Relaxed structures from a DFT study of Ru(tmm) adsorbed on Al-terminated RuAl(100) precovered with 1.9 tmm per nm²

They can include metastable forms and reference structures, such as a clean host or a free molecule. Learned potentials proposed many of the starting structures, and made any amorphous part.

A slab (Al48C12H18Ru37), relaxed in rev-vdW-DF2 with the first 48 atoms held:
115
Lattice="10.7907 0 0 -4.1503 9.9606 0 0 0 25" pbc="T T F"
Al 0 0 6
Al 4.15 0.83 6
Al 8.3 1.66 6
Al 1.66 2.49 6
Al 5.81 3.32 6
Al -0.83 4.15 6
Al 3.32 4.98 6
Al 7.471 5.81 6
Al 0.83 6.64 6
Al 4.98 7.471 6
Al -1.66 8.3 6
Al 2.49 9.131 6
Ru 2.075 0.415 7.496
Ru 6.225 1.245 7.496
Ru -0.415 2.075 7.496
Ru 3.735 2.905 7.496
Ru 7.886 3.735 7.496
Ru 1.245 4.565 7.496
Ru 5.395 5.395 7.496
Ru -1.245 6.225 7.496
Ru 2.905 7.056 7.496
Ru 7.055 7.886 7.496
Ru 0.415 8.716 7.496
Ru 4.565 9.546 7.496
Al 0 0 8.993
Al 4.15 0.83 8.993
Al 8.3 1.66 8.993
Al 1.66 2.49 8.993
Al 5.81 3.32 8.993
Al -0.83 4.15 8.993
Al 3.32 4.98 8.993
Al 7.471 5.81 8.993
Al 0.83 6.64 8.993
Al 4.98 7.471 8.993
Al -1.66 8.3 8.993
Al 2.49 9.131 8.993
Ru 2.075 0.415 10.489
Ru 6.225 1.245 10.489
Ru -0.415 2.075 10.489
Ru 3.735 2.905 10.489
Ru 7.886 3.735 10.489
Ru 1.245 4.565 10.489
Ru 5.395 5.395 10.489
Ru -1.245 6.225 10.489
Ru 2.905 7.056 10.489
Ru 7.055 7.886 10.489
Ru 0.415 8.716 10.489
Ru 4.565 9.546 10.489
Al 0.012 0.026 12.006
Al 4.116 0.851 11.998
Al 8.325 1.693 11.988
Al 1.641 2.434 12.013
Al 5.818 3.331 11.977
Al -0.848 4.148 12
Al 3.319 4.966 11.965
Al 7.45 5.79 11.991
Al 0.817 6.65 11.963
Al 4.994 7.482 11.967
Al -1.644 8.309 11.988
Al 2.504 9.101 11.956
Ru 6.249 1.217 13.436
Ru 1.243 4.527 13.442
Ru 7.067 7.888 13.429
Ru 5.324 5.396 13.512
Ru 2.956 7.027 13.501
Ru 0.465 8.774 13.507
Ru 4.531 9.577 13.492
Ru 2.092 0.391 13.612
Ru -0.454 2.085 13.62
Ru 3.693 2.919 13.555
Ru 7.934 3.75 13.6
Ru -1.292 6.227 13.552
Al 5.804 3.312 14.708
Al 0.857 6.639 14.659
Al 7.362 5.776 14.904
Al 5.047 7.512 14.857
Al -1.448 8.332 14.906
Al 2.522 9.043 14.928
Al 6.558 9.935 14.889
Al 4.288 0.905 15.004
Al 8.198 1.655 15.03
Al 1.646 2.433 14.967
Al -0.719 4.193 15.035
Al 3.192 4.976 15.025
Ru 7.377 7.896 16.199
C 5.009 1.078 17.044
C 6.379 0.604 17.146
C 7.521 1.497 17.073
C 1.596 2.576 17.096
C -0.025 4.435 17.06
C 2.49 4.88 17.064
C 2.459 9.158 17.051
C 1.352 3.978 17.163
H 4.88 2.131 17.336
H -0.172 5.493 17.321
H 0.769 1.921 17.392
H 2.576 2.226 17.436
H 7.313 2.527 17.395
H 2.273 5.915 17.364
H 1.628 8.51 17.353
H 3.437 8.798 17.389
H 4.305 0.437 17.595
H 8.409 1.095 17.584
H -0.723 3.797 17.626
H 3.373 4.502 17.604
H 7.848 5.658 17.948
C 7.096 6.45 17.877
C -1.981 8.176 17.903
H 6.065 6.128 18.044
H -1.18 7.437 17.984
C 6.472 8.789 18.042
H -1.684 9.211 18.087
H 5.426 8.531 18.216
H -4.058 9.834 18.229
C 7.475 7.785 18.259

A slab (Al48C12H18Ru37), relaxed in rev-vdW-DF2 with the first 48 atoms held:
115
Lattice="10.7907 0 0 -4.1503 9.9606 0 0 0 25" pbc="T T F"
Al 0 0 6
Al 4.15 0.83 6
Al 8.3 1.66 6
Al 1.66 2.49 6
Al 5.81 3.32 6
Al -0.83 4.15 6
Al 3.32 4.98 6
Al 7.471 5.81 6
Al 0.83 6.64 6
Al 4.98 7.471 6
Al -1.66 8.3 6
Al 2.49 9.131 6
Ru 2.075 0.415 7.496
Ru 6.225 1.245 7.496
Ru -0.415 2.075 7.496
Ru 3.735 2.905 7.496
Ru 7.886 3.735 7.496
Ru 1.245 4.565 7.496
Ru 5.395 5.395 7.496
Ru -1.245 6.225 7.496
Ru 2.905 7.056 7.496
Ru 7.055 7.886 7.496
Ru 0.415 8.716 7.496
Ru 4.565 9.546 7.496
Al 0 0 8.993
Al 4.15 0.83 8.993
Al 8.3 1.66 8.993
Al 1.66 2.49 8.993
Al 5.81 3.32 8.993
Al -0.83 4.15 8.993
Al 3.32 4.98 8.993
Al 7.471 5.81 8.993
Al 0.83 6.64 8.993
Al 4.98 7.471 8.993
Al -1.66 8.3 8.993
Al 2.49 9.131 8.993
Ru 2.075 0.415 10.489
Ru 6.225 1.245 10.489
Ru -0.415 2.075 10.489
Ru 3.735 2.905 10.489
Ru 7.886 3.735 10.489
Ru 1.245 4.565 10.489
Ru 5.395 5.395 10.489
Ru -1.245 6.225 10.489
Ru 2.905 7.056 10.489
Ru 7.055 7.886 10.489
Ru 0.415 8.716 10.489
Ru 4.565 9.546 10.489
Al -0.009 0.026 11.954
Al 4.191 0.855 11.99
Al 8.311 1.639 11.977
Al 1.671 2.514 12.005
Al 5.776 3.329 12.012
Al -0.822 4.186 11.988
Al 3.289 4.947 12.012
Al 7.467 5.809 11.969
Al 0.835 6.615 11.997
Al 4.985 7.457 11.971
Al -1.651 8.281 11.96
Al 2.468 9.132 11.981
Ru 2.124 0.42 13.435
Ru 7.891 3.708 13.443
Ru 2.907 7.04 13.443
Ru -0.428 2.139 13.549
Ru 7.09 7.904 13.474
Ru 0.368 8.721 13.506
Ru 4.541 9.532 13.482
Ru 6.259 1.262 13.552
Ru 3.746 2.887 13.619
Ru 1.174 4.501 13.606
Ru 5.34 5.401 13.574
Ru -1.208 6.268 13.582
Al 0.016 0.035 14.665
Al 7.482 5.808 14.697
Al 2.439 9.084 14.85
Al 8.321 1.603 14.939
Al 3.227 4.88 14.935
Al 0.89 6.668 14.904
Al 5.131 7.553 14.871
Al 4.235 0.832 14.96
Al 1.663 2.343 15.035
Al 5.919 3.347 15.011
Al -0.965 4.177 15.045
Al -1.703 8.394 15.012
Ru 3.22 6.976 16.203
C 6.642 3.592 17.038
C -1.918 9.051 17.045
C 4.056 0.753 17.083
C 1.736 1.594 17.068
C 8.259 1.724 17.066
C -1.641 4.031 17.086
C 2.66 0.476 17.154
C 8.017 3.129 17.154
H 6.506 4.655 17.291
H -2.966 8.876 17.329
H 7.429 1.068 17.353
H 0.704 1.348 17.358
H 9.233 1.372 17.425
H 4.364 1.747 17.425
H -1.856 5.06 17.407
H 0.579 9.91 17.4
H 2.09 2.478 17.62
H 5.95 2.971 17.626
H -0.747 3.639 17.596
H -1.251 8.363 17.586
C 3.126 5.52 17.9
H 5.536 6.739 17.915
C 4.669 7.401 17.86
H 3.95 4.802 17.953
H 4.88 8.46 18.031
H 2.134 5.109 18.099
C 2.287 7.788 18.066
H 2.455 8.854 18.24
C 3.387 6.887 18.26
H 1.273 7.436 18.266

A slab (Al48C12H18Ru37), relaxed in rev-vdW-DF2 with the first 48 atoms held:
115
Lattice="10.7907 0 0 -4.1503 9.9606 0 0 0 25" pbc="T T F"
Al 0 0 6
Al 4.15 0.83 6
Al 8.3 1.66 6
Al 1.66 2.49 6
Al 5.81 3.32 6
Al -0.83 4.15 6
Al 3.32 4.98 6
Al 7.471 5.81 6
Al 0.83 6.64 6
Al 4.98 7.471 6
Al -1.66 8.3 6
Al 2.49 9.131 6
Ru 2.075 0.415 7.496
Ru 6.225 1.245 7.496
Ru -0.415 2.075 7.496
Ru 3.735 2.905 7.496
Ru 7.886 3.735 7.496
Ru 1.245 4.565 7.496
Ru 5.395 5.395 7.496
Ru -1.245 6.225 7.496
Ru 2.905 7.056 7.496
Ru 7.055 7.886 7.496
Ru 0.415 8.716 7.496
Ru 4.565 9.546 7.496
Al 0 0 8.993
Al 4.15 0.83 8.993
Al 8.3 1.66 8.993
Al 1.66 2.49 8.993
Al 5.81 3.32 8.993
Al -0.83 4.15 8.993
Al 3.32 4.98 8.993
Al 7.471 5.81 8.993
Al 0.83 6.64 8.993
Al 4.98 7.471 8.993
Al -1.66 8.3 8.993
Al 2.49 9.131 8.993
Ru 2.075 0.415 10.489
Ru 6.225 1.245 10.489
Ru -0.415 2.075 10.489
Ru 3.735 2.905 10.489
Ru 7.886 3.735 10.489
Ru 1.245 4.565 10.489
Ru 5.395 5.395 10.489
Ru -1.245 6.225 10.489
Ru 2.905 7.056 10.489
Ru 7.055 7.886 10.489
Ru 0.415 8.716 10.489
Ru 4.565 9.546 10.489
Al 0.022 0.035 11.989
Al 4.139 0.803 11.991
Al 8.32 1.681 12.006
Al 1.665 2.473 12
Al 5.813 3.339 11.988
Al -0.875 4.111 12.013
Al 3.334 4.972 11.963
Al 7.503 5.786 11.998
Al 0.817 6.633 11.965
Al 4.948 7.472 11.956
Al -1.653 8.312 11.978
Al 2.495 9.148 11.967
Ru 6.223 1.257 13.428
Ru 1.211 4.548 13.441
Ru 7.021 7.896 13.436
Ru 5.43 5.463 13.507
Ru 2.86 7.092 13.501
Ru 0.443 8.65 13.512
Ru 4.608 9.525 13.491
Ru 2.071 0.466 13.6
Ru -0.391 2.043 13.62
Ru 3.755 2.862 13.55
Ru 7.856 3.741 13.614
Ru -1.216 6.192 13.555
Al 3.308 5.005 14.658
Al -1.664 8.291 14.709
Al 4.163 0.718 14.904
Al 8.311 1.573 14.889
Al 5.757 3.527 14.907
Al 4.887 7.466 14.928
Al 2.503 9.209 14.856
Al 1.657 2.608 15.036
Al -0.876 4.115 14.966
Al 7.487 5.965 15.004
Al 0.876 6.52 15.024
Al 6.676 9.864 15.03
Ru 6.119 1.546 16.2
C 7.368 6.697 17.044
C 1.617 3.342 17.059
C -0.723 4.123 17.094
C 1.06 5.835 17.064
C 5.017 7.45 17.051
C 6.403 7.779 17.146
C 6.789 9.176 17.073
C 0.665 4.438 17.162
H 2.651 3.614 17.318
H -2.402 6.982 17.338
H -1.01 3.107 17.388
H -1.422 4.893 17.436
H 2.099 6.034 17.363
H 4.738 6.433 17.351
H 4.307 8.214 17.388
H -2.971 9.38 17.395
H 1.299 2.453 17.627
H 7.046 5.799 17.593
H 0.37 6.504 17.603
H 6.077 9.842 17.584
C 4.91 0.707 17.879
C 5.812 2.966 17.911
H 3.885 1.08 17.959
C 7.306 1.065 18.037
H 4.814 3.405 17.994
H 0.877 9.593 18.039
H 6.643 3.65 18.097
H 7.488 0.003 18.21
H 8.16 1.72 18.219
C 5.986 1.584 18.261

A slab (Al48C12H18Ru37), relaxed in rev-vdW-DF2 with the first 48 atoms held:
115
Lattice="10.7907 0 0 -4.1503 9.9606 0 0 0 25" pbc="T T F"
Al 0 0 6
Al 4.15 0.83 6
Al 8.3 1.66 6
Al 1.66 2.49 6
Al 5.81 3.32 6
Al -0.83 4.15 6
Al 3.32 4.98 6
Al 7.471 5.81 6
Al 0.83 6.64 6
Al 4.98 7.471 6
Al -1.66 8.3 6
Al 2.49 9.131 6
Ru 2.075 0.415 7.496
Ru 6.225 1.245 7.496
Ru -0.415 2.075 7.496
Ru 3.735 2.905 7.496
Ru 7.886 3.735 7.496
Ru 1.245 4.565 7.496
Ru 5.395 5.395 7.496
Ru -1.245 6.225 7.496
Ru 2.905 7.056 7.496
Ru 7.055 7.886 7.496
Ru 0.415 8.716 7.496
Ru 4.565 9.546 7.496
Al 0 0 8.993
Al 4.15 0.83 8.993
Al 8.3 1.66 8.993
Al 1.66 2.49 8.993
Al 5.81 3.32 8.993
Al -0.83 4.15 8.993
Al 3.32 4.98 8.993
Al 7.471 5.81 8.993
Al 0.83 6.64 8.993
Al 4.98 7.471 8.993
Al -1.66 8.3 8.993
Al 2.49 9.131 8.993
Ru 2.075 0.415 10.489
Ru 6.225 1.245 10.489
Ru -0.415 2.075 10.489
Ru 3.735 2.905 10.489
Ru 7.886 3.735 10.489
Ru 1.245 4.565 10.489
Ru 5.395 5.395 10.489
Ru -1.245 6.225 10.489
Ru 2.905 7.056 10.489
Ru 7.055 7.886 10.489
Ru 0.415 8.716 10.489
Ru 4.565 9.546 10.489
Al 8.311 1.654 11.936
Al 4.121 0.819 12.009
Al 1.683 2.501 11.98
Al 5.773 3.339 12.001
Al -0.831 4.161 11.955
Al 3.367 4.999 12.022
Al 7.465 5.809 11.979
Al 0.825 6.673 12.006
Al 4.965 7.433 11.997
Al -1.644 8.334 12.001
Al 2.469 9.094 11.991
Al -4.139 9.946 11.962
Ru 6.2 1.222 13.439
Ru 1.278 4.593 13.445
Ru 7.055 7.879 13.435
Ru 2.05 0.487 13.537
Ru -0.374 2.039 13.495
Ru 7.866 3.704 13.467
Ru -1.257 6.268 13.54
Ru 4.551 9.534 13.451
Ru 3.726 2.909 13.601
Ru 5.424 5.379 13.608
Ru 2.887 7.074 13.617
Ru 0.429 8.702 13.617
Al 8.317 1.64 14.688
Al -0.822 4.128 14.666
Al 7.522 5.632 14.894
Al 4.969 7.534 14.889
Al -1.674 8.4 14.892
Al 6.629 9.891 14.876
Al 4.103 0.828 14.964
Al 1.61 2.627 15.022
Al 5.848 3.178 15.005
Al 3.366 4.995 14.978
Al 0.827 6.561 15.025
Al 2.496 9.22 15.017
Ru 7.144 7.597 16.205
C 6.157 2.471 17.03
C 1.303 3.357 17.044
C 2.466 9.922 17.049
C 4.308 0.834 17.094
C 5.709 1.09 17.146
C 3.158 4.988 17.102
C 0.851 5.866 17.055
C 1.756 4.735 17.158
H 7.657 0.187 17.322
H 7.221 2.62 17.267
H 0.238 3.212 17.28
H -0.192 5.644 17.321
H 3.654 1.644 17.432
H 3.81 4.179 17.447
H 3.487 5.981 17.427
H -0.169 9.804 17.426
H 1.913 2.664 17.642
H 5.542 3.158 17.63
H 1.215 6.749 17.604
H 2.103 9.04 17.599
C 7.327 6.135 17.892
H 6.474 5.463 18.008
H 8.308 5.67 18.017
C 5.88 8.08 17.989
C -2.504 8.363 17.962
H 4.994 7.457 18.123
H -1.497 7.95 18.07
H -2.592 9.437 18.138
H 5.727 9.148 18.159
C 7.169 7.513 18.269

A slab (Al48C8H12Ru36), relaxed in rev-vdW-DF2 with the first 48 atoms held:
104
Lattice="10.7907 0 0 -4.1503 9.9606 0 0 0 25" pbc="T T F"
Al 0 0 6
Al 4.15 0.83 6
Al 8.3 1.66 6
Al 1.66 2.49 6
Al 5.81 3.32 6
Al -0.83 4.15 6
Al 3.32 4.98 6
Al 7.471 5.81 6
Al 0.83 6.64 6
Al 4.98 7.471 6
Al -1.66 8.3 6
Al 2.49 9.131 6
Ru 2.075 0.415 7.496
Ru 6.225 1.245 7.496
Ru -0.415 2.075 7.496
Ru 3.735 2.905 7.496
Ru 7.886 3.735 7.496
Ru 1.245 4.565 7.496
Ru 5.395 5.395 7.496
Ru -1.245 6.225 7.496
Ru 2.905 7.056 7.496
Ru 7.055 7.886 7.496
Ru 0.415 8.716 7.496
Ru 4.565 9.546 7.496
Al 0 0 8.993
Al 4.15 0.83 8.993
Al 8.3 1.66 8.993
Al 1.66 2.49 8.993
Al 5.81 3.32 8.993
Al -0.83 4.15 8.993
Al 3.32 4.98 8.993
Al 7.471 5.81 8.993
Al 0.83 6.64 8.993
Al 4.98 7.471 8.993
Al -1.66 8.3 8.993
Al 2.49 9.131 8.993
Ru 2.075 0.415 10.489
Ru 6.225 1.245 10.489
Ru -0.415 2.075 10.489
Ru 3.735 2.905 10.489
Ru 7.886 3.735 10.489
Ru 1.245 4.565 10.489
Ru 5.395 5.395 10.489
Ru -1.245 6.225 10.489
Ru 2.905 7.056 10.489
Ru 7.055 7.886 10.489
Ru 0.415 8.716 10.489
Ru 4.565 9.546 10.489
Al 0.011 0.024 11.994
Al 4.133 0.849 11.987
Al 8.321 1.676 11.99
Al 1.644 2.448 12.002
Al 5.815 3.337 11.981
Al -0.84 4.137 11.983
Al 3.336 4.968 11.976
Al 7.446 5.792 11.979
Al 0.823 6.655 11.955
Al 4.987 7.478 11.97
Al -1.655 8.309 11.973
Al 2.5 9.106 11.975
Ru 6.24 1.219 13.443
Ru 1.249 4.532 13.442
Ru -1.26 6.208 13.498
Ru 2.914 7.026 13.491
Ru 7.061 7.886 13.509
Ru 0.431 8.768 13.525
Ru 4.545 9.579 13.537
Ru 2.124 0.416 13.577
Ru -0.452 2.109 13.607
Ru 3.698 2.916 13.557
Ru 7.938 3.727 13.579
Ru 5.347 5.397 13.56
Al 5.811 3.304 14.715
Al 0.827 6.643 14.677
Al -0.001 0.011 14.773
Al 7.455 5.797 14.79
Al 4.967 7.492 14.773
Al -1.631 8.286 14.788
Al 2.504 9.053 14.925
Al 4.276 0.895 15.015
Al 8.195 1.651 15.035
Al 1.651 2.436 14.965
Al -0.717 4.207 15.032
Al 3.195 4.971 15.021
C 4.994 1.055 17.055
C 7.501 1.51 17.074
C 1.591 2.581 17.095
C -0.019 4.45 17.057
C 2.498 4.879 17.061
C 2.472 9.159 17.055
C 6.372 0.6 17.151
C 1.354 3.984 17.161
H -0.162 5.508 17.322
H 0.761 1.931 17.397
H 4.851 2.104 17.354
H 2.569 2.229 17.436
H 7.276 2.539 17.389
H 2.286 5.916 17.358
H 1.655 8.498 17.367
H 3.459 8.815 17.385
H 4.297 0.4 17.599
H 8.39 1.128 17.598
H -0.722 3.816 17.619
H 3.379 4.496 17.599
